Relaxed structures from a DFT study of I in place of one Ta atom 4.0 Å below the Al-terminated Al3Ta(110) surface

They can include metastable forms, forms that only their symmetry keeps from distorting, and reference structures, such as a clean host or a free molecule. Many lattices were held, and may come from another functional. Learned potentials proposed many of the starting structures, and made any amorphous part.

A slab (42 Al, 1 I and 11 Ta atoms), relaxed in rev-vdW-DF2 with the first 18 atoms held:
54
Lattice="8.5481 0 0 -4.2741 8.1571 0 0 0 24.4" pbc="T T F"
Al 2.137 1.359 5.5
Al 6.411 1.359 5.5
Al -2.137 4.079 5.5
Al 2.137 4.079 5.5
Al -2.137 6.798 5.5
Al 2.137 6.798 5.5
Ta 0 0 6.859
Al 4.274 0 6.859
Al 0 2.719 6.859
Ta 4.274 2.719 6.859
Ta 0 5.438 6.859
Al 4.274 5.438 6.859
Al 2.137 1.359 8.219
Al 6.411 1.359 8.219
Al -2.137 4.079 8.219
Al 2.137 4.079 8.219
Al -2.137 6.798 8.219
Al 2.137 6.798 8.219
Ta 4.276 0.006 9.594
Ta 0.001 2.713 9.594
Al 4.273 2.727 9.581
Al -0.003 5.438 9.6
Ta 4.272 5.438 9.626
Al 4.273 8.15 9.581
Al 2.138 1.355 10.938
Al 6.412 1.364 10.939
Al 6.4 4.084 10.944
Al -2.148 6.792 10.944
Al 2.147 4.085 10.952
Al 2.147 6.791 10.953
Al 4.284 0.009 12.293
Al 0.01 2.71 12.293
Ta 4.27 2.736 12.28
Ta -0.016 5.438 12.345
Ta 4.27 8.14 12.28
Al 4.26 5.438 12.501
Al 2.136 1.352 13.623
Al 6.41 1.367 13.623
Al 6.399 4.057 13.646
Al -2.149 6.82 13.646
Al 2.137 4.051 13.674
Al 2.137 6.825 13.674
Ta 4.279 0.005 14.969
Ta 0.005 2.715 14.969
Al 4.286 2.839 15.197
Al -0.043 5.439 15.187
Al 4.286 8.039 15.197
Al 6.425 1.277 16.233
Al 2.151 1.444 16.233
Al -2.04 3.917 16.356
Al 2.052 4.122 16.411
Al 2.051 6.756 16.41
Al -2.04 6.961 16.356
I -2.402 5.438 18.592

A slab (42 Al, 1 I and 11 Ta atoms), relaxed in rev-vdW-DF2 with the first 18 atoms held:
54
Lattice="8.5481 0 0 -4.2741 8.1571 0 0 0 24.4" pbc="T T F"
Al 2.137 1.359 5.5
Al 6.411 1.359 5.5
Al -2.137 4.079 5.5
Al 2.137 4.079 5.5
Al -2.137 6.798 5.5
Al 2.137 6.798 5.5
Ta 0 0 6.859
Al 4.274 0 6.859
Al 0 2.719 6.859
Ta 4.274 2.719 6.859
Ta 0 5.438 6.859
Al 4.274 5.438 6.859
Al 2.137 1.359 8.219
Al 6.411 1.359 8.219
Al -2.137 4.079 8.219
Al 2.137 4.079 8.219
Al -2.137 6.798 8.219
Al 2.137 6.798 8.219
Ta 4.272 0.009 9.592
Ta 0 2.713 9.597
Al 4.278 2.727 9.585
Al 0.005 5.44 9.594
Ta 4.274 5.438 9.63
Al 4.27 8.149 9.579
Al 2.137 1.359 10.936
Al 6.408 1.357 10.942
Al -2.143 6.787 10.947
Al 2.143 6.792 10.945
Al 2.146 4.086 10.95
Al 6.401 4.084 10.954
Al 4.257 0.007 12.3
Al -0.002 2.714 12.299
Ta 4.268 2.732 12.288
Ta 0.003 5.438 12.324
Ta 4.27 8.141 12.273
Al 4.27 5.437 12.509
Al 2.127 1.357 13.628
Al 6.41 1.357 13.63
Al 2.136 6.834 13.645
Al 2.132 4.043 13.657
Al 6.402 4.046 13.667
Al -2.144 6.822 13.659
Ta -0.014 2.722 14.968
Ta -0.002 8.145 14.967
Al 4.266 2.792 15.239
Al -0.047 5.43 15.212
Al 4.236 8.056 15.156
Al 2.127 1.338 16.247
Al 6.396 1.395 16.322
Al -2.091 4.1 16.392
Al 2.027 4.052 16.382
Al 2.025 6.743 16.446
Al -2.104 6.787 16.387
I 6.66 0.048 18.773

A slab (42 Al, 1 I and 11 Ta atoms), relaxed in rev-vdW-DF2 with the first 18 atoms held:
54
Lattice="8.5481 0 0 -4.2741 8.1571 0 0 0 24.4" pbc="T T F"
Al 2.137 1.359 5.5
Al 6.411 1.359 5.5
Al -2.137 4.079 5.5
Al 2.137 4.079 5.5
Al -2.137 6.798 5.5
Al 2.137 6.798 5.5
Ta 0 0 6.859
Al 4.274 0 6.859
Al 0 2.719 6.859
Ta 4.274 2.719 6.859
Ta 0 5.438 6.859
Al 4.274 5.438 6.859
Al 2.137 1.359 8.219
Al 6.411 1.359 8.219
Al -2.137 4.079 8.219
Al 2.137 4.079 8.219
Al -2.137 6.798 8.219
Al 2.137 6.798 8.219
Ta 4.274 0 9.609
Ta 0 2.703 9.623
Al 4.274 2.718 9.576
Al 0 5.439 9.576
Ta 4.274 5.454 9.622
Al 0 0 9.716
Al 2.142 1.372 10.93
Al 6.406 1.372 10.93
Al -2.137 4.078 10.945
Al 2.137 4.078 10.945
Al -2.132 6.785 10.929
Al 2.132 6.785 10.93
Al 4.273 0 12.308
Ta 4.273 2.695 12.293
Al 0 2.755 12.321
Al 4.274 5.401 12.321
Ta 0 5.462 12.293
I 8.547 0 13.539
Al -2.138 4.078 13.674
Al 2.137 4.078 13.674
Al 2.334 1.481 13.77
Al 6.212 1.48 13.769
Al -1.94 6.676 13.769
Al 1.938 6.676 13.769
Ta 4.273 0 15.033
Ta -0.001 2.593 15.048
Ta 4.273 5.563 15.048
Al 4.273 2.82 15.289
Al -0.001 5.337 15.289
Al 2.245 1.382 16.434
Al 6.301 1.382 16.433
Al 2.136 4.078 16.387
Al 6.41 4.078 16.386
Al -2.029 6.774 16.434
Al 2.027 6.774 16.434
Al 8.547 0 16.459
